Relaxed structures from a DFT study of aniline adsorbed on bare NiAl(110)

They can include metastable forms and reference structures, such as a clean host or a free molecule. Learned potentials proposed many of the starting structures, and made any amorphous part.

A slab (Al32C6H7NNi32), relaxed in r2SCAN+rVV10 with the first 32 atoms held:
78
Lattice="11.4299 0 0 -5.7149 8.0822 0 0 0 27" pbc="T T F"
Al 1.429 0 5
Al 4.286 0 5
Al 7.144 0 5
Al 10.001 0 5
Ni 0 2.021 5
Ni 2.857 2.021 5
Ni 5.715 2.021 5
Ni 8.572 2.021 5
Al -1.429 4.041 5
Al 1.429 4.041 5
Al 4.286 4.041 5
Al 7.144 4.041 5
Ni -2.857 6.062 5
Ni 0 6.062 5
Ni 2.857 6.062 5
Ni 5.715 6.062 5
Ni 0 0 7.021
Ni 2.857 0 7.021
Ni 5.715 0 7.021
Ni 8.572 0 7.021
Al -1.429 2.021 7.021
Al 1.429 2.021 7.021
Al 4.286 2.021 7.021
Al 7.144 2.021 7.021
Ni -2.857 4.041 7.021
Ni 0 4.041 7.021
Ni 2.857 4.041 7.021
Ni 5.715 4.041 7.021
Al -4.286 6.062 7.021
Al -1.429 6.062 7.021
Al 1.429 6.062 7.021
Al 4.286 6.062 7.021
Al 4.288 0.001 9.041
Al 9.999 0.003 9.042
Ni 0.001 2.022 9.009
Ni 2.857 2.019 9.008
Ni 5.718 2.018 9.012
Ni 8.568 2.021 9.008
Al -1.429 4.04 9.04
Al 1.425 4.043 9.035
Al 4.285 4.037 9.042
Al 7.148 4.043 9.031
Ni -2.856 6.061 9.009
Ni -0.001 6.06 9.012
Ni 2.875 6.06 9.041
Ni 5.697 6.06 9.043
Al -4.284 8.08 9.035
Al 1.425 8.079 9.034
Ni 0.005 0.006 10.93
Ni 2.861 0.005 10.944
Ni 5.715 0.003 10.948
Ni 8.563 0.001 10.933
Ni -0.002 4.035 10.95
Ni 2.849 4.039 10.934
Ni 5.726 4.041 10.927
Ni 8.572 4.04 10.943
Al 1.432 2.022 11.132
Al 4.288 2.03 11.139
Al 7.146 2.021 11.14
Al 9.993 2.019 11.124
Al -4.27 6.063 11.118
Al -1.43 6.061 11.132
Al 1.415 6.061 11.115
Al 4.285 6.062 11.304
N 4.273 6.006 13.466
H 4.203 5.016 13.687
H 3.402 6.461 13.73
H 10.198 0.482 14.138
H 6.581 4.825 14.08
C 5.41 6.63 14.074
C 6.571 5.89 14.285
C 5.389 7.998 14.321
C -3.712 6.534 14.738
C 0.824 0.546 14.778
H -2.806 5.96 14.885
H 0.807 1.614 14.959
C -3.723 7.902 14.98
H 2.892 0.319 15.315

A slab (Al32C6H7NNi32), relaxed in r2SCAN+rVV10 with the first 32 atoms held:
78
Lattice="11.4299 0 0 -5.7149 8.0822 0 0 0 27" pbc="T T F"
Al 1.429 0 5
Al 4.286 0 5
Al 7.144 0 5
Al 10.001 0 5
Ni 0 2.021 5
Ni 2.857 2.021 5
Ni 5.715 2.021 5
Ni 8.572 2.021 5
Al -1.429 4.041 5
Al 1.429 4.041 5
Al 4.286 4.041 5
Al 7.144 4.041 5
Ni -2.857 6.062 5
Ni 0 6.062 5
Ni 2.857 6.062 5
Ni 5.715 6.062 5
Ni 0 0 7.021
Ni 2.857 0 7.021
Ni 5.715 0 7.021
Ni 8.572 0 7.021
Al -1.429 2.021 7.021
Al 1.429 2.021 7.021
Al 4.286 2.021 7.021
Al 7.144 2.021 7.021
Ni -2.857 4.041 7.021
Ni 0 4.041 7.021
Ni 2.857 4.041 7.021
Ni 5.715 4.041 7.021
Al -4.286 6.062 7.021
Al -1.429 6.062 7.021
Al 1.429 6.062 7.021
Al 4.286 6.062 7.021
Al 4.288 0 9.042
Al 10 0.003 9.043
Ni 0.002 2.022 9.009
Ni 2.857 2.019 9.008
Ni 5.718 2.017 9.011
Ni 8.569 2.02 9.008
Al -1.428 4.039 9.04
Al 1.425 4.043 9.035
Al 4.285 4.036 9.041
Al 7.148 4.042 9.031
Ni -2.855 6.06 9.009
Ni -0.001 6.06 9.012
Ni 2.875 6.06 9.041
Ni 5.697 6.059 9.043
Al -4.283 8.079 9.034
Al 1.425 8.079 9.034
Ni 0.008 0.004 10.932
Ni 2.86 0.003 10.944
Ni 5.715 0.003 10.948
Ni 8.562 0 10.933
Ni -2.856 4.039 10.941
Ni 2.85 4.038 10.934
Ni 5.723 4.04 10.926
Ni -0.003 4.034 10.95
Al 1.433 2.022 11.131
Al 4.288 2.028 11.139
Al 7.146 2.021 11.138
Al 9.994 2.016 11.127
Al -4.27 6.06 11.117
Al -1.43 6.061 11.132
Al 1.414 6.06 11.115
Al 4.285 6.062 11.304
N 4.255 6.031 13.464
H 4.088 5.055 13.697
H 3.432 6.572 13.716
H 6.455 4.648 14.037
C 5.446 6.546 14.072
H 10.409 0.473 14.168
C 6.538 5.705 14.261
C 5.547 7.908 14.337
C -3.689 6.239 14.715
C 1.036 0.345 14.794
H -2.836 5.584 14.845
H 1.115 1.408 14.988
C -3.578 7.598 14.976
H -2.635 8.012 15.311

A slab (Al32C6H7NNi32), relaxed in r2SCAN+rVV10 with the first 32 atoms held:
78
Lattice="11.4299 0 0 -5.7149 8.0822 0 0 0 27" pbc="T T F"
Al 1.429 0 5
Al 4.286 0 5
Al 7.144 0 5
Al 10.001 0 5
Ni 0 2.021 5
Ni 2.857 2.021 5
Ni 5.715 2.021 5
Ni 8.572 2.021 5
Al -1.429 4.041 5
Al 1.429 4.041 5
Al 4.286 4.041 5
Al 7.144 4.041 5
Ni -2.857 6.062 5
Ni 0 6.062 5
Ni 2.857 6.062 5
Ni 5.715 6.062 5
Ni 0 0 7.021
Ni 2.857 0 7.021
Ni 5.715 0 7.021
Ni 8.572 0 7.021
Al -1.429 2.021 7.021
Al 1.429 2.021 7.021
Al 4.286 2.021 7.021
Al 7.144 2.021 7.021
Ni -2.857 4.041 7.021
Ni 0 4.041 7.021
Ni 2.857 4.041 7.021
Ni 5.715 4.041 7.021
Al -4.286 6.062 7.021
Al -1.429 6.062 7.021
Al 1.429 6.062 7.021
Al 4.286 6.062 7.021
Al 4.287 0.001 9.043
Al 10 0.003 9.045
Ni 0 2.021 9.008
Ni 2.855 2.018 9.009
Ni 5.718 2.018 9.011
Ni 8.572 2.02 9.01
Al -1.43 4.039 9.042
Al 1.426 4.043 9.034
Al 4.287 4.037 9.046
Al 7.147 4.042 9.034
Ni -2.856 6.061 9.009
Ni -0.002 6.06 9.008
Ni 2.876 6.062 9.039
Ni 5.696 6.063 9.039
Al -4.283 8.079 9.033
Al 1.425 8.08 9.033
Ni 0.01 0 10.934
Ni 2.858 0.003 10.949
Ni 5.714 0.003 10.948
Ni -0.003 4.033 10.946
Ni 2.848 4.037 10.935
Ni 5.725 4.036 10.935
Ni 8.573 4.035 10.946
Ni 2.847 8.08 10.935
Al 1.425 2.016 11.129
Al 4.287 2.02 11.133
Al 7.148 2.016 11.132
Al 9.999 2.009 11.142
Al -4.27 6.061 11.104
Al -1.428 6.06 11.134
Al 1.411 6.062 11.103
Al 4.287 6.061 11.313
N 4.286 6.132 13.467
H 3.472 6.696 13.7
H 5.115 6.672 13.708
H 2.116 4.735 14.126
H 6.407 4.665 14.138
C 4.264 4.846 14.104
C 3.045 4.218 14.338
C 5.46 4.179 14.346
C 3.028 2.912 14.813
C 5.431 2.874 14.822
H 2.076 2.421 14.978
H 6.364 2.352 14.995
C 4.218 2.234 15.05
H 4.199 1.21 15.402

A slab (Al32C6H7NNi32), relaxed in r2SCAN+rVV10 with the first 32 atoms held:
78
Lattice="11.4299 0 0 -5.7149 8.0822 0 0 0 27" pbc="T T F"
Al 1.429 0 5
Al 4.286 0 5
Al 7.144 0 5
Al 10.001 0 5
Ni 0 2.021 5
Ni 2.857 2.021 5
Ni 5.715 2.021 5
Ni 8.572 2.021 5
Al -1.429 4.041 5
Al 1.429 4.041 5
Al 4.286 4.041 5
Al 7.144 4.041 5
Ni -2.857 6.062 5
Ni 0 6.062 5
Ni 2.857 6.062 5
Ni 5.715 6.062 5
Ni 0 0 7.021
Ni 2.857 0 7.021
Ni 5.715 0 7.021
Ni 8.572 0 7.021
Al -1.429 2.021 7.021
Al 1.429 2.021 7.021
Al 4.286 2.021 7.021
Al 7.144 2.021 7.021
Ni -2.857 4.041 7.021
Ni 0 4.041 7.021
Ni 2.857 4.041 7.021
Ni 5.715 4.041 7.021
Al -4.286 6.062 7.021
Al -1.429 6.062 7.021
Al 1.429 6.062 7.021
Al 4.286 6.062 7.021
Al 1.426 0.002 9.042
Al 4.286 0.001 9.043
Al 7.144 0 9.045
Al 10.002 0.002 9.04
Ni 0 2.022 9.016
Ni 2.859 2.022 9.016
Ni 5.716 2.023 9.028
Ni 8.569 2.021 9.016
Al -1.428 4.041 9.041
Al 1.428 4.042 9.041
Al 4.285 4.043 9.041
Al 7.143 4.043 9.041
Ni -2.86 6.063 9.007
Ni -0.001 6.062 9.012
Ni 2.861 6.064 9.009
Ni 5.715 6.067 9.009
Ni 2.853 -0.001 10.945
Ni 2.858 4.037 10.946
Ni 5.716 4.033 10.943
Ni 8.57 4.038 10.944
Ni 2.866 8.078 10.948
Ni -0.001 4.042 10.95
Ni -0.002 8.08 10.951
Ni 5.713 8.08 10.953
Al -1.429 2.021 11.13
Al 1.426 2.02 11.138
Al -1.434 6.058 11.129
Al 1.432 6.056 11.119
Al 4.287 6.055 11.132
Al 7.143 6.06 11.135
Al 4.278 2.018 11.158
Al 7.149 2.014 11.166
H 8.842 0.216 14.014
C 7.018 2.052 14.247
H 8.009 2.493 14.211
C 5.892 2.866 14.246
H 6.018 3.94 14.163
H 2.142 6.961 14.224
C 4.615 2.318 14.325
H 3.741 2.958 14.328
C 5.596 0.108 14.422
C 6.887 0.656 14.358
C 4.482 0.932 14.412
N 2.284 7.936 14.44
H 3.495 0.486 14.456
H -0.237 7.114 14.49

A slab (Al32C6H7NNi32), relaxed in rev-vdW-DF2 with the first 32 atoms held:
78
Lattice="11.5225 0 0 -5.7612 8.1476 0 0 0 27.2187" pbc="T T F"
Al 1.441 0 5.04
Al 4.321 0 5.04
Al 7.202 0 5.04
Al 10.082 0 5.04
Ni 0 2.037 5.04
Ni 2.88 2.037 5.04
Ni 5.761 2.037 5.04
Ni 8.641 2.037 5.04
Al -1.441 4.074 5.04
Al 1.441 4.074 5.04
Al 4.321 4.074 5.04
Al 7.202 4.074 5.04
Ni -2.88 6.111 5.04
Ni 0 6.111 5.04
Ni 2.88 6.111 5.04
Ni 5.761 6.111 5.04
Ni 0 0 7.078
Ni 2.88 0 7.078
Ni 5.761 0 7.078
Ni 8.641 0 7.078
Al -1.441 2.037 7.078
Al 1.441 2.037 7.078
Al 4.321 2.037 7.078
Al 7.202 2.037 7.078
Ni -2.88 4.074 7.078
Ni 0 4.074 7.078
Ni 2.88 4.074 7.078
Ni 5.761 4.074 7.078
Al -4.321 6.111 7.078
Al -1.441 6.111 7.078
Al 1.441 6.111 7.078
Al 4.321 6.111 7.078
Al 4.324 0 9.117
Al 10.08 0.001 9.117
Ni 0.001 2.036 9.079
Ni 2.881 2.035 9.077
Ni 5.763 2.035 9.081
Ni 8.639 2.036 9.078
Al -1.439 4.071 9.116
Al 1.436 4.075 9.112
Al 4.319 4.07 9.116
Al 7.206 4.074 9.107
Ni -2.878 6.109 9.079
Ni 0 6.109 9.082
Ni 2.895 6.109 9.108
Ni 5.745 6.109 9.109
Al -4.316 8.144 9.109
Al 1.436 8.145 9.11
Ni 0.007 0.006 11.02
Ni 2.885 0.003 11.036
Ni 5.76 0.002 11.043
Ni 8.633 0.001 11.027
Ni -2.878 4.071 11.035
Ni -0.004 4.067 11.045
Ni 2.875 4.071 11.028
Ni 5.768 4.071 11.017
Al 1.444 2.037 11.231
Al 4.323 2.044 11.241
Al 7.203 2.037 11.237
Al 10.076 2.032 11.229
Al -4.308 6.11 11.218
Al -1.441 6.11 11.234
Al 1.428 6.109 11.216
Al 4.322 6.113 11.395
N 4.296 6.085 13.582
H 4.124 5.101 13.815
H 3.466 6.634 13.833
H 6.507 4.69 14.136
C 5.495 6.6 14.183
H 10.507 0.475 14.285
C 6.595 5.755 14.361
C 5.604 7.968 14.447
C -3.717 6.287 14.81
C 1.057 0.338 14.898
H -2.858 5.625 14.934
H 1.14 1.409 15.094
C -3.601 7.651 15.075
H -2.647 8.062 15.408

A slab (Al32C6H7NNi32), relaxed in vdW-DF2 with the first 32 atoms held:
78
Lattice="11.7522 0 0 -5.8761 8.3101 0 0 0 27.7614" pbc="T T F"
Al 1.469 0 5.141
Al 4.407 0 5.141
Al 7.346 0 5.141
Al 10.283 0 5.141
Ni 0 2.078 5.141
Ni 2.938 2.078 5.141
Ni 5.876 2.078 5.141
Ni 8.814 2.078 5.141
Al -1.469 4.155 5.141
Al 1.469 4.155 5.141
Al 4.407 4.155 5.141
Al 7.346 4.155 5.141
Ni -2.938 6.233 5.141
Ni 0 6.233 5.141
Ni 2.938 6.233 5.141
Ni 5.876 6.233 5.141
Ni 0 0 7.219
Ni 2.938 0 7.219
Ni 5.876 0 7.219
Ni 8.814 0 7.219
Al -1.469 2.078 7.219
Al 1.469 2.078 7.219
Al 4.407 2.078 7.219
Al 7.346 2.078 7.219
Ni -2.938 4.155 7.219
Ni 0 4.155 7.219
Ni 2.938 4.155 7.219
Ni 5.876 4.155 7.219
Al -4.407 6.233 7.219
Al -1.469 6.233 7.219
Al 1.469 6.233 7.219
Al 4.407 6.233 7.219
Ni 0 2.078 9.249
Ni 2.939 2.079 9.249
Ni -2.937 6.233 9.25
Al 4.41 0.001 9.312
Al 10.278 0.001 9.305
Ni 5.878 2.078 9.253
Ni 8.81 2.078 9.25
Al -1.47 4.155 9.312
Al 1.465 4.156 9.307
Al 4.406 4.155 9.309
Al 7.348 4.157 9.303
Ni 0 6.231 9.254
Ni 2.949 6.231 9.27
Ni 5.863 6.232 9.265
Al -4.403 8.309 9.303
Al 1.465 8.309 9.305
Ni 2.94 0.005 11.277
Ni 5.875 0.004 11.283
Ni 11.745 0.003 11.253
Ni -0.002 4.151 11.284
Ni 2.941 4.156 11.269
Ni 5.874 4.159 11.264
Ni 8.812 4.155 11.28
Ni 2.939 8.308 11.267
Al -4.401 6.236 11.437
Al 1.461 6.232 11.443
Al 1.47 2.078 11.466
Al 4.408 2.084 11.474
Al 7.346 2.079 11.468
Al 10.277 2.076 11.46
Al -1.472 6.233 11.471
Al 4.411 6.237 11.679
N 4.352 6.166 13.953
H 4.331 5.168 14.162
H 3.439 6.556 14.189
C 5.426 6.851 14.649
H 10.268 0.433 14.685
H 6.707 5.115 14.705
C 6.619 6.172 14.927
C 5.312 8.221 14.919
C 0.521 0.6 15.468
C -4.052 6.872 15.475
H 0.431 1.661 15.667
H -3.127 6.346 15.678
C -4.157 8.241 15.742
H 2.562 0.47 16.154
